Relaxed structures from a DFT study of Sn on Si's site in Si3N4 (P63/m)

They can include metastable forms and reference structures, such as a clean host or a free molecule. Learned potentials proposed many of the starting structures, and made any amorphous part.

A periodic cell (N96Si71Sn), relaxed in HSE06:
168
Lattice="0 -13.1593 0 11.3963 -6.5797 0 -3.7988 6.5797 11.6104" pbc="T T T"
Si 6.205 -7.714 0.639
N 8.616 -15.319 0.73
Si 5.389 -14.679 0.726
Si 10.026 -14.318 0.734
N 5.209 -12.958 0.724
N 1.363 -11.201 0.72
N 8.976 -11.181 0.747
Si -0.218 -10.498 0.723
Si 7.387 -10.479 0.74
N -0.005 -8.786 0.715
N 4.814 -8.759 0.716
N 7.592 -8.756 0.73
Si 1.581 -8.108 0.713
Si 9.196 -8.092 0.726
N 1.415 -6.383 0.719
N 9.008 -6.37 0.722
N 5.175 -4.522 0.682
Si 3.575 -3.884 0.711
N 1.042 -2.193 0.71
N 3.794 -2.176 0.726
Si 2.418 -1.146 0.718
N 6.187 -6.648 1.957
N 3.784 -10.997 2.146
Si 6.012 -4.966 2.126
N 10.376 -17.579 2.179
Si 7.822 -15.799 2.186
N 6.226 -15.123 2.181
N 2.375 -13.376 2.174
N 10.027 -13.378 2.178
Si 5.175 -12.014 2.175
Si 2.196 -11.657 2.169
Si 9.833 -11.663 2.177
N 6.585 -11.004 2.185
Si 3.972 -9.285 2.154
N 2.4 -8.57 2.159
N 10.088 -8.52 2.155
Si 1.398 -5.442 2.175
Si 8.962 -5.423 2.172
N 0.02 -4.4 2.173
N 2.797 -4.415 2.171
N 7.615 -4.346 2.184
Si 0.246 -2.69 2.163
N 8.621 -15.295 3.634
Si 5.39 -14.677 3.631
Si 10.039 -14.309 3.638
N 5.2 -12.957 3.63
N 9.002 -11.291 3.635
N 1.37 -11.199 3.621
Si 7.44 -10.578 3.632
Si -0.212 -10.495 3.625
N 7.797 -8.923 3.627
N 0.004 -8.785 3.631
N 4.69 -8.846 3.629
Si 1.596 -8.117 3.629
Si 9.285 -8.119 3.626
Sn 6.283 -7.673 3.628
N 1.433 -6.389 3.629
N 8.948 -6.397 3.627
N 5.191 -4.609 3.63
Si 3.597 -3.915 3.629
N 1.043 -2.205 3.623
N 3.806 -2.201 3.627
Si 2.425 -1.166 3.62
Si 5.175 -12.014 5.085
Si 2.196 -11.657 5.074
N 3.784 -10.997 5.109
N 6.585 -11.005 5.078
Si 3.972 -9.286 5.105
N 2.4 -8.57 5.099
N -1.369 -6.799 5.099
Si 1.398 -5.442 5.083
Si 8.962 -5.422 5.082
Si -1.563 -5.085 5.093
Si 6.012 -4.966 5.134
N 0.02 -4.401 5.083
N 2.797 -4.416 5.087
N 7.615 -4.345 5.079
Si 0.246 -2.691 5.084
Si 7.822 -2.638 5.082
N 6.226 -1.963 5.082
N -1.309 -1.941 5.096
N 2.374 -0.216 5.064
N -1.021 2.161 5.071
N 6.187 -6.648 5.3
N 8.616 -15.316 6.539
N 5.209 -12.958 6.536
N 1.362 -11.198 6.52
N 8.976 -11.185 6.525
Si -0.219 -10.496 6.527
Si 7.387 -10.48 6.524
N -0.004 -8.785 6.549
N 4.815 -8.76 6.542
N 7.591 -8.757 6.525
Si 1.582 -8.107 6.545
Si 9.196 -8.092 6.525
Si -1.369 -7.737 6.547
N 1.415 -6.383 6.539
N 9.008 -6.37 6.531
Si 3.575 -3.884 6.547
N 1.041 -2.196 6.536
N 3.794 -2.176 6.527
Si 5.389 -1.52 6.536
Si 2.416 -1.148 6.517
Si 6.205 -7.714 6.617
N 5.176 -4.522 6.579
Si 5.178 -12.005 7.981
N 3.797 -10.967 7.989
N 6.579 -10.981 7.977
Si 4.009 -9.254 7.996
N 2.425 -8.552 7.993
N -1.405 -6.779 7.988
Si 1.378 -5.429 7.987
Si -1.594 -5.057 7.983
Si 6 -5.04 8.012
N -0.003 -4.391 7.979
N 2.775 -4.403 7.994
N 7.596 -4.383 7.987
Si 0.211 -2.68 7.976
Si 7.808 -2.668 7.984
N -1.372 -1.97 7.977
N 6.227 -1.963 7.987
N 2.381 -0.196 7.955
Si -2.424 1.154 7.983
Si 2.204 1.526 7.968
N -1.027 2.175 7.978
N 6.167 -6.767 8.051
Si 7.38 -10.483 9.431
N -0.003 -8.767 9.439
N 4.818 -8.757 9.449
N 7.592 -8.768 9.435
Si 1.59 -8.098 9.441
Si -1.381 -7.728 9.436
N 1.41 -6.374 9.439
N -2.431 -4.605 9.43
Si 3.58 -3.899 9.445
N 1.017 -2.179 9.422
N 3.793 -2.185 9.427
Si -2.211 -1.52 9.427
Si 5.387 -1.516 9.434
Si 2.41 -1.149 9.392
N -2.392 0.203 9.431
N 5.206 0.207 9.432
N 1.367 1.986 9.411
Si -0.218 2.68 9.425
N -2.78 4.408 9.432
Si 6.212 -7.729 9.473
N 5.166 -4.593 9.461
N 2.367 -0.188 10.816
Si 5.174 -12.005 10.881
N 3.796 -10.965 10.888
N 6.573 -10.986 10.88
Si 4.008 -9.251 10.895
N 2.429 -8.543 10.888
N -1.414 -6.777 10.882
N 6.191 -6.777 10.911
Si 1.379 -5.425 10.889
Si -1.594 -5.056 10.88
Si 6.004 -5.053 10.902
N -0.002 -4.388 10.875
N 2.778 -4.399 10.898
N 7.596 -4.388 10.886
Si 0.209 -2.675 10.873
Si 7.811 -2.675 10.879
N -1.376 -1.975 10.875
N 6.226 -1.966 10.884
Si -2.421 1.151 10.882
Si 2.2 1.539 10.859
N -1.025 2.176 10.876

A periodic cell (N96Si71Sn, charge -2), relaxed in HSE06:
168
Lattice="0 -13.1593 0 11.3963 -6.5797 0 -3.7988 6.5797 11.6104" pbc="T T T"
N 8.793 -11.196 0.63
N 8.66 -15.378 0.715
Si 5.389 -14.682 0.734
Si 10.121 -14.389 0.73
N 5.218 -12.943 0.727
N 1.378 -11.253 0.727
Si -0.186 -10.535 0.721
Si 7.329 -10.382 0.672
N 0.078 -8.851 0.67
N 4.81 -8.731 0.717
N 7.58 -8.692 0.709
Si 1.627 -8.098 0.721
Si 9.197 -8.089 0.736
Si 6.194 -7.686 0.724
N 1.437 -6.393 0.72
N 9.002 -6.359 0.722
N 5.192 -4.585 0.709
Si 3.588 -3.918 0.735
N 3.8 -2.195 0.718
N 1 -2.129 0.716
Si 2.412 -1.164 0.721
N 10.396 -17.584 2.178
Si 7.834 -15.829 2.179
N 6.205 -15.192 2.178
N 10.201 -13.556 2.179
N 2.428 -13.379 2.176
Sn 8.313 -12.621 2.179
Si 5.184 -11.98 2.177
Si 2.221 -11.671 2.176
N 3.792 -10.964 2.178
N 6.482 -10.807 2.177
Si 4.025 -9.253 2.177
N 2.445 -8.56 2.178
N 10.031 -8.502 2.176
N 6.151 -6.747 2.177
Si 1.321 -5.396 2.177
Si 8.981 -5.424 2.178
Si 6.006 -5.022 2.178
N 2.856 -4.473 2.176
N 0.087 -4.352 2.178
N 7.608 -4.383 2.177
Si 0.197 -2.74 2.176
N 8.66 -15.378 3.644
Si 5.389 -14.682 3.623
Si 10.12 -14.389 3.628
N 5.217 -12.943 3.626
N 1.377 -11.252 3.625
Si -0.188 -10.534 3.636
N 4.81 -8.73 3.636
N 7.58 -8.692 3.643
Si 1.627 -8.098 3.634
Si 9.197 -8.088 3.616
Si 6.195 -7.685 3.632
N 1.437 -6.393 3.635
N 9.003 -6.359 3.633
N 5.193 -4.585 3.646
Si 3.588 -3.919 3.618
N 3.8 -2.195 3.636
N 1 -2.129 3.636
Si 2.412 -1.164 3.63
N 8.794 -11.197 3.728
Si 7.329 -10.382 3.681
N 0.078 -8.851 3.688
Si -1.63 -5.067 5.016
Si 5.158 -11.995 5.084
Si 2.205 -11.656 5.082
N 3.778 -10.964 5.079
N 6.474 -10.891 5.119
Si 4.02 -9.253 5.09
N 2.445 -8.55 5.098
N -1.382 -6.807 5.06
N 6.171 -6.765 5.097
Si 1.354 -5.427 5.057
Si 8.973 -5.429 5.086
Si 6.009 -5.043 5.095
N -0.026 -4.389 5.094
N 2.771 -4.405 5.075
N 7.601 -4.383 5.1
Si 0.203 -2.681 5.06
Si 7.821 -2.672 5.083
N -1.38 -1.961 5.078
N 6.236 -1.958 5.077
N 2.414 -0.209 5.087
N -1.011 2.151 5.089
N 8.621 -15.332 6.538
N 5.207 -12.954 6.53
N 1.367 -11.197 6.53
N 8.952 -11.219 6.532
Si -0.215 -10.487 6.536
Si 7.38 -10.49 6.534
N 0.002 -8.776 6.545
N 7.596 -8.772 6.537
N 4.816 -8.741 6.543
Si 1.592 -8.094 6.532
Si 9.185 -8.101 6.526
Si -1.374 -7.725 6.521
Si 6.221 -7.728 6.54
N 1.404 -6.373 6.528
N 8.995 -6.377 6.538
N 5.168 -4.6 6.541
Si 3.578 -3.91 6.522
N 1.014 -2.174 6.524
N 3.801 -2.194 6.532
Si 5.391 -1.52 6.528
Si 2.417 -1.16 6.528
Si 5.176 -12.005 7.982
N 3.796 -10.962 7.976
N 6.572 -10.985 7.992
Si 4.012 -9.246 7.987
N 2.427 -8.545 7.988
N -1.403 -6.789 7.981
N 6.194 -6.781 7.989
Si 1.373 -5.425 7.975
Si -1.599 -5.065 7.97
Si 5.996 -5.058 8
N -0.007 -4.387 7.99
N 2.771 -4.403 7.971
N 7.59 -4.385 7.982
Si 0.208 -2.673 7.973
Si 7.81 -2.673 7.988
N -1.375 -1.968 7.978
N 6.227 -1.964 7.982
N 2.391 -0.202 7.977
Si -2.431 1.151 7.991
Si 2.206 1.521 7.978
N -1.025 2.171 7.985
Si 7.388 -10.488 9.435
N 0.003 -8.776 9.434
N 7.6 -8.775 9.425
N 4.822 -8.749 9.434
Si 1.591 -8.097 9.439
Si -1.38 -7.74 9.43
Si 6.226 -7.723 9.448
N 1.41 -6.373 9.432
N -2.431 -4.622 9.431
N 5.152 -4.635 9.438
Si 3.579 -3.91 9.428
N 1.015 -2.163 9.419
N 3.797 -2.191 9.422
Si -2.206 -1.516 9.433
Si 5.387 -1.522 9.436
Si 2.418 -1.151 9.428
N -2.395 0.206 9.438
N 5.195 0.202 9.429
N 1.369 1.98 9.424
Si -0.223 2.671 9.44
N -2.783 4.404 9.438
N 2.675 -4.31 10.845
Si 5.176 -12.008 10.881
N 3.802 -10.963 10.863
N 6.587 -11.008 10.88
Si 4.022 -9.25 10.887
N 2.437 -8.539 10.89
N -1.383 -6.79 10.874
N 6.216 -6.806 10.909
Si 1.359 -5.415 10.878
Si -1.593 -5.077 10.878
N -0.02 -4.385 10.887
N 7.571 -4.389 10.873
Si 0.221 -2.674 10.874
Si 7.801 -2.681 10.902
N -1.354 -1.97 10.868
N 6.218 -1.96 10.883
N 2.37 -0.185 10.868
Si -2.445 1.152 10.908
Si 2.21 1.537 10.873
N -1.028 2.173 10.887
Si 5.967 -5.065 10.952

A periodic cell (N96Si71Sn), relaxed in DD-r2SCAN (24.8% exact exchange):
168
Lattice="0 -13.1054 0 11.3496 -6.5527 0 -3.7832 6.5527 11.5686" pbc="T T T"
Si 6.177 -7.684 0.637
N 8.578 -15.257 0.727
Si 5.365 -14.615 0.724
Si 9.982 -14.261 0.732
N 5.186 -12.901 0.722
N 1.359 -11.156 0.718
N 8.941 -11.136 0.745
Si -0.215 -10.455 0.72
Si 7.358 -10.436 0.737
N -0.006 -8.75 0.713
N 4.791 -8.724 0.714
N 7.56 -8.72 0.727
Si 1.572 -8.072 0.711
Si 9.157 -8.056 0.723
N 1.408 -6.354 0.717
N 8.97 -6.341 0.72
N 5.155 -4.505 0.679
Si 3.562 -3.868 0.708
N 1.034 -2.185 0.707
N 3.777 -2.167 0.724
Si 2.405 -1.144 0.715
N 6.161 -6.624 1.95
N 3.767 -10.951 2.139
Si 3.952 -9.247 2.147
N 10.043 -8.484 2.147
Si 5.987 -4.949 2.118
N 10.334 -17.505 2.171
Si 7.786 -15.733 2.178
N 6.198 -15.058 2.173
N 2.364 -13.323 2.167
N 9.985 -13.325 2.171
Si 5.154 -11.962 2.168
Si 2.187 -11.611 2.161
Si 9.793 -11.618 2.17
N 6.559 -10.957 2.178
N 2.387 -8.534 2.152
Si 1.393 -5.417 2.168
Si 8.926 -5.398 2.164
N 0.019 -4.381 2.166
N 2.786 -4.395 2.164
N 7.582 -4.327 2.176
Si 0.242 -2.678 2.155
N 8.583 -15.233 3.621
Si 5.366 -14.613 3.618
Si 9.995 -14.252 3.625
N 5.177 -12.901 3.617
N 1.366 -11.154 3.609
N 8.966 -11.245 3.622
Si -0.209 -10.452 3.612
Si 7.411 -10.534 3.619
N 7.764 -8.886 3.614
N 4.668 -8.81 3.616
N 0.003 -8.748 3.618
Si 1.587 -8.081 3.616
Si 9.245 -8.083 3.613
Sn 6.254 -7.644 3.616
N 1.426 -6.36 3.616
N 8.91 -6.368 3.614
N 5.171 -4.592 3.617
Si 3.584 -3.899 3.616
N 1.036 -2.197 3.61
N 3.79 -2.191 3.614
Si 2.412 -1.163 3.607
N 2.364 -0.217 5.046
Si 5.154 -11.962 5.066
Si 2.187 -11.611 5.056
N 3.768 -10.952 5.09
N 6.559 -10.957 5.06
Si 3.952 -9.247 5.086
N 2.387 -8.533 5.081
N -1.365 -6.773 5.081
Si 1.393 -5.417 5.065
Si 8.926 -5.398 5.064
Si -1.557 -5.066 5.075
Si 5.987 -4.948 5.116
N 0.019 -4.382 5.065
N 2.787 -4.396 5.068
N 7.582 -4.327 5.061
Si 0.241 -2.679 5.066
Si 7.786 -2.627 5.064
N 6.198 -1.953 5.064
N -1.307 -1.932 5.078
N -1.016 2.154 5.053
N 6.161 -6.624 5.281
N 8.578 -15.254 6.516
N 5.186 -12.902 6.512
N 1.358 -11.153 6.497
N 8.94 -11.14 6.502
Si -0.216 -10.453 6.504
Si 7.359 -10.438 6.501
N -0.005 -8.749 6.525
N 4.792 -8.725 6.519
N 7.56 -8.721 6.502
Si 1.573 -8.071 6.522
Si 9.156 -8.056 6.502
Si -1.366 -7.707 6.524
N 1.408 -6.354 6.516
N 8.969 -6.341 6.508
Si 3.562 -3.868 6.524
N 1.034 -2.188 6.513
N 3.777 -2.167 6.503
Si 5.365 -1.51 6.513
Si 2.404 -1.145 6.494
Si 6.177 -7.684 6.593
N 5.156 -4.504 6.555
N 6.553 -10.934 7.948
Si 0.206 -2.668 7.948
N -1.37 -1.96 7.948
N 2.37 -0.198 7.927
Si 2.195 1.518 7.94
Si 5.157 -11.953 7.953
N 3.78 -10.921 7.96
Si 3.989 -9.215 7.968
N 2.411 -8.516 7.965
N -1.4 -6.754 7.96
N 6.141 -6.742 8.022
Si 1.373 -5.404 7.959
Si -1.587 -5.039 7.954
Si 5.975 -5.022 7.983
N -0.004 -4.373 7.951
N 2.764 -4.383 7.965
N 7.564 -4.364 7.959
Si 7.772 -2.656 7.955
N 6.198 -1.953 7.958
Si -2.414 1.152 7.955
N -1.022 2.168 7.95
Si 7.352 -10.44 9.397
N -0.004 -8.73 9.406
N 4.795 -8.722 9.415
N 7.56 -8.732 9.401
Si 1.581 -8.062 9.407
Si -1.378 -7.698 9.402
Si 6.184 -7.699 9.439
N 1.403 -6.345 9.405
N -2.42 -4.587 9.396
N 5.147 -4.575 9.427
Si 3.568 -3.883 9.412
N 1.01 -2.171 9.388
N 3.777 -2.176 9.394
Si -2.204 -1.511 9.393
Si 5.363 -1.507 9.4
Si 2.398 -1.146 9.359
N -2.383 0.205 9.398
N 5.183 0.209 9.398
N 1.363 1.978 9.377
Si -0.216 2.669 9.391
N -2.771 4.389 9.398
Si 5.153 -11.953 10.842
N 3.78 -10.92 10.849
N 6.547 -10.939 10.841
N 2.415 -8.506 10.849
N -1.409 -6.752 10.843
Si 1.374 -5.4 10.85
Si -1.588 -5.038 10.841
N -0.004 -4.369 10.836
N 7.564 -4.37 10.847
Si 0.204 -2.663 10.834
Si 7.775 -2.663 10.84
N -1.374 -1.966 10.836
N 6.198 -1.956 10.845
N 2.356 -0.19 10.777
Si -2.41 1.149 10.843
Si 2.191 1.53 10.82
N -1.019 2.169 10.837
Si 3.987 -9.213 10.856
N 6.165 -6.751 10.872
Si 5.98 -5.035 10.863
N 2.768 -4.379 10.859

A periodic cell (N96Si71Sn, charge -2), relaxed in DD-r2SCAN (24.8% exact exchange):
168
Lattice="0 -13.1054 0 11.3496 -6.5527 0 -3.7832 6.5527 11.5686" pbc="T T T"
N 8.763 -11.146 0.628
N 8.624 -15.32 0.713
Si 5.366 -14.62 0.732
Si 10.078 -14.334 0.727
N 5.193 -12.888 0.725
N 1.375 -11.207 0.724
Si -0.183 -10.493 0.719
Si 7.301 -10.339 0.671
N 0.078 -8.816 0.669
N 4.788 -8.697 0.715
N 7.548 -8.656 0.706
Si 1.619 -8.064 0.718
Si 9.158 -8.054 0.733
Si 6.166 -7.657 0.721
N 1.431 -6.366 0.717
N 8.965 -6.332 0.72
N 5.173 -4.568 0.707
Si 3.575 -3.904 0.733
N 3.785 -2.187 0.716
N 0.994 -2.123 0.713
Si 2.401 -1.162 0.719
N 10.356 -17.512 2.171
Si 7.799 -15.767 2.172
N 6.178 -15.13 2.171
N 10.159 -13.505 2.172
N 2.417 -13.327 2.168
Sn 8.293 -12.558 2.171
Si 5.163 -11.928 2.169
Si 2.213 -11.626 2.168
N 3.776 -10.919 2.17
N 6.46 -10.764 2.17
Si 4.005 -9.214 2.17
N 2.433 -8.524 2.17
N 9.986 -8.467 2.168
N 6.125 -6.722 2.17
Si 1.315 -5.375 2.17
Si 8.947 -5.401 2.17
Si 5.982 -5.005 2.171
N 2.844 -4.454 2.169
N 7.576 -4.367 2.17
N 0.087 -4.334 2.17
Si 0.192 -2.729 2.168
N 8.624 -15.32 3.63
Si 5.366 -14.62 3.609
Si 10.078 -14.334 3.616
N 5.193 -12.889 3.613
N 1.375 -11.207 3.612
Si -0.184 -10.493 3.623
N 4.789 -8.697 3.624
N 7.548 -8.656 3.63
Si 1.619 -8.064 3.622
Si 9.158 -8.053 3.604
Si 6.167 -7.656 3.62
N 1.431 -6.366 3.623
N 8.966 -6.332 3.621
N 5.173 -4.569 3.634
Si 3.576 -3.904 3.605
N 3.785 -2.187 3.623
N 0.994 -2.122 3.624
Si 2.401 -1.162 3.617
N 8.763 -11.147 3.714
Si 7.302 -10.338 3.668
N 0.078 -8.816 3.674
N -1.377 -6.782 5.042
Si 1.352 -5.403 5.04
Si -1.62 -5.048 4.997
Si 0.2 -2.669 5.042
Si 5.14 -11.944 5.065
Si 2.198 -11.611 5.064
N 3.764 -10.919 5.061
N 6.453 -10.848 5.099
Si 4.001 -9.215 5.072
N 2.433 -8.514 5.08
N 6.146 -6.74 5.079
Si 8.939 -5.405 5.068
Si 5.985 -5.025 5.077
N -0.024 -4.372 5.076
N 2.763 -4.387 5.058
N 7.57 -4.366 5.081
Si 7.787 -2.661 5.064
N -1.376 -1.952 5.061
N 6.21 -1.95 5.059
N 2.404 -0.211 5.069
N -1.004 2.142 5.071
N 8.584 -15.271 6.514
N 5.186 -12.899 6.507
N 1.364 -11.152 6.507
N 8.918 -11.174 6.508
Si -0.211 -10.445 6.512
Si 7.353 -10.449 6.511
N 0.003 -8.74 6.521
N 4.795 -8.708 6.52
N 7.565 -8.737 6.514
Si 1.585 -8.059 6.51
Si 9.147 -8.066 6.503
Si -1.37 -7.696 6.497
Si 6.194 -7.699 6.517
N 1.398 -6.346 6.506
N 8.959 -6.349 6.515
N 5.15 -4.583 6.518
Si 3.567 -3.895 6.499
N 1.008 -2.167 6.501
N 3.786 -2.186 6.508
Si 5.369 -1.511 6.504
Si 2.406 -1.158 6.505
N 3.781 -10.918 7.948
Si 1.369 -5.401 7.947
Si -1.591 -5.048 7.941
N 2.762 -4.384 7.943
Si 0.205 -2.662 7.944
N -1.371 -1.959 7.949
N 2.381 -0.204 7.949
Si 2.198 1.512 7.95
Si 5.157 -11.954 7.953
N 6.548 -10.939 7.963
Si 3.993 -9.208 7.959
N 2.415 -8.509 7.96
N -1.396 -6.764 7.953
N 6.169 -6.757 7.961
Si 5.973 -5.04 7.972
N -0.007 -4.369 7.961
N 7.56 -4.367 7.954
Si 7.776 -2.662 7.959
N 6.199 -1.955 7.953
Si -2.419 1.148 7.962
N -1.018 2.163 7.956
Si 7.361 -10.446 9.401
N 0.003 -8.741 9.4
N 4.801 -8.716 9.4
N 7.569 -8.74 9.392
Si 1.584 -8.062 9.406
Si -1.375 -7.71 9.397
Si 6.198 -7.694 9.415
N 1.404 -6.345 9.399
N -2.418 -4.604 9.397
N 5.134 -4.617 9.405
Si 3.567 -3.896 9.394
N 1.009 -2.157 9.386
N 3.781 -2.183 9.389
Si -2.198 -1.508 9.399
Si 5.364 -1.514 9.402
Si 2.407 -1.149 9.394
N -2.385 0.207 9.404
N 5.174 0.203 9.395
N 1.366 1.97 9.39
Si -0.219 2.659 9.406
N -2.773 4.385 9.403
Si 5.157 -11.957 10.842
N 6.563 -10.963 10.841
N 3.787 -10.919 10.825
Si 4.004 -9.213 10.849
N -1.378 -6.765 10.835
Si 1.356 -5.391 10.84
Si -1.585 -5.059 10.838
N -0.019 -4.367 10.848
N 7.542 -4.371 10.834
N 2.669 -4.294 10.808
Si 0.217 -2.663 10.835
N -1.35 -1.962 10.829
N 6.191 -1.952 10.844
N 2.361 -0.187 10.829
Si 2.202 1.527 10.834
N -1.02 2.164 10.848
N 2.426 -8.503 10.852
N 6.189 -6.781 10.871
Si 5.946 -5.047 10.914
Si 7.767 -2.669 10.863
Si -2.432 1.149 10.869

A periodic cell (N96Si71Sn), relaxed in r2SCAN:
168
Lattice="0 -13.173 0 11.4081 -6.5865 0 -3.8027 6.5865 11.6245" pbc="T T T"
Si 6.208 -7.724 0.64
N 8.622 -15.335 0.731
Si 5.393 -14.69 0.727
Si 10.034 -14.335 0.736
N 5.213 -12.968 0.725
N 1.365 -11.213 0.721
N 8.986 -11.194 0.748
Si -0.216 -10.509 0.724
Si 7.396 -10.49 0.741
N -0.006 -8.795 0.716
N 4.816 -8.77 0.717
N 7.599 -8.765 0.731
Si 1.581 -8.113 0.714
Si 9.204 -8.097 0.727
N 1.416 -6.387 0.72
N 9.016 -6.374 0.723
N 5.181 -4.527 0.682
Si 3.58 -3.888 0.711
N 1.04 -2.196 0.711
N 3.797 -2.178 0.728
Si 2.417 -1.149 0.719
N 6.189 -6.655 1.956
N 3.787 -11.008 2.149
Si 6.017 -4.973 2.128
N 10.388 -17.597 2.182
Si 7.826 -15.814 2.188
N 6.23 -15.135 2.184
N 2.376 -13.391 2.177
N 10.036 -13.394 2.181
Si 5.18 -12.024 2.178
Si 2.198 -11.671 2.172
Si 9.843 -11.678 2.18
N 6.592 -11.015 2.188
Si 3.973 -9.294 2.157
N 2.4 -8.577 2.162
N 10.097 -8.526 2.158
Si 1.401 -5.445 2.178
Si 8.972 -5.425 2.175
N 0.019 -4.404 2.176
N 2.801 -4.419 2.174
N 7.621 -4.349 2.187
Si 0.243 -2.692 2.166
N 8.627 -15.311 3.639
Si 5.393 -14.689 3.636
Si 10.047 -14.326 3.643
N 5.204 -12.968 3.635
N 9.012 -11.304 3.64
N 1.372 -11.212 3.626
Si 7.448 -10.59 3.636
Si -0.21 -10.506 3.63
N 4.693 -8.858 3.634
N 7.808 -8.935 3.632
N 0.003 -8.793 3.636
Si 1.596 -8.122 3.634
Si 9.294 -8.124 3.63
Sn 6.289 -7.681 3.633
N 1.434 -6.393 3.634
N 8.955 -6.401 3.632
N 5.197 -4.615 3.634
Si 3.602 -3.92 3.633
N 1.041 -2.208 3.628
N 3.809 -2.202 3.631
Si 2.424 -1.168 3.624
Si 5.181 -12.024 5.091
Si 2.198 -11.671 5.08
N 3.787 -11.008 5.115
N 6.593 -11.015 5.085
Si 3.973 -9.294 5.111
N 2.401 -8.576 5.105
N -1.372 -6.808 5.106
Si 1.401 -5.445 5.09
Si 8.972 -5.425 5.089
Si -1.565 -5.092 5.1
Si 6.017 -4.973 5.141
N 0.019 -4.405 5.089
N 2.801 -4.419 5.093
N 7.621 -4.348 5.086
Si 0.243 -2.693 5.09
Si 7.827 -2.639 5.088
N 6.23 -1.962 5.089
N -1.312 -1.94 5.103
N 2.375 -0.218 5.07
N -1.021 2.164 5.077
N 6.189 -6.655 5.311
N 8.622 -15.332 6.547
N 5.213 -12.969 6.544
N 1.364 -11.21 6.528
N 8.986 -11.198 6.533
Si -0.217 -10.507 6.535
Si 7.396 -10.492 6.532
N 7.598 -8.766 6.533
Si 9.203 -8.097 6.534
N 1.416 -6.387 6.548
N 9.016 -6.374 6.54
N 1.039 -2.199 6.544
N 3.797 -2.178 6.535
Si 5.392 -1.517 6.544
Si 2.416 -1.151 6.525
N -0.005 -8.794 6.556
N 4.817 -8.77 6.551
Si 1.582 -8.113 6.553
Si -1.373 -7.747 6.555
Si 6.208 -7.724 6.626
N 5.182 -4.527 6.588
Si 3.581 -3.888 6.556
Si 5.184 -12.015 7.991
N 3.799 -10.978 7.999
N 6.587 -10.991 7.987
Si 4.009 -9.263 8.007
N 2.424 -8.559 8.003
N -1.408 -6.788 7.998
Si 1.38 -5.432 7.997
Si -1.596 -5.065 7.992
Si 6.006 -5.048 8.022
N -0.004 -4.395 7.989
N 2.779 -4.406 8.004
N 7.603 -4.387 7.997
Si 0.207 -2.681 7.986
Si 7.812 -2.669 7.994
N -1.377 -1.97 7.986
N 6.23 -1.962 7.997
N 2.382 -0.198 7.965
Si -2.426 1.158 7.993
Si 2.206 1.525 7.978
N -1.027 2.178 7.988
N 6.172 -6.776 8.061
Si 7.39 -10.494 9.443
N 7.599 -8.777 9.446
Si -1.385 -7.738 9.448
N -2.433 -4.611 9.442
N 1.015 -2.181 9.433
N 3.796 -2.187 9.439
Si -2.215 -1.519 9.438
Si 5.391 -1.514 9.446
Si 2.41 -1.152 9.404
N -2.395 0.206 9.443
N 5.21 0.209 9.443
N 1.369 1.987 9.422
Si -0.217 2.682 9.437
N -2.786 4.413 9.443
N -0.004 -8.776 9.451
N 4.819 -8.767 9.461
Si 1.59 -8.103 9.453
Si 6.215 -7.739 9.485
N 1.411 -6.378 9.45
N 5.172 -4.599 9.473
Si 3.586 -3.904 9.457
N 2.368 -0.191 10.829
Si 5.18 -12.015 10.894
N 3.799 -10.976 10.901
N 6.581 -10.996 10.893
Si 4.008 -9.26 10.909
N 2.429 -8.55 10.902
N -1.417 -6.786 10.895
N 6.196 -6.785 10.925
Si 1.381 -5.428 10.902
Si -1.596 -5.064 10.893
Si 6.01 -5.061 10.916
N -0.004 -4.392 10.889
N 2.782 -4.402 10.912
N 7.603 -4.392 10.899
Si 0.205 -2.677 10.886
Si 7.815 -2.677 10.893
N -1.381 -1.976 10.888
N 6.23 -1.966 10.897
Si -2.423 1.154 10.896
Si 2.202 1.538 10.872
N -1.025 2.18 10.889
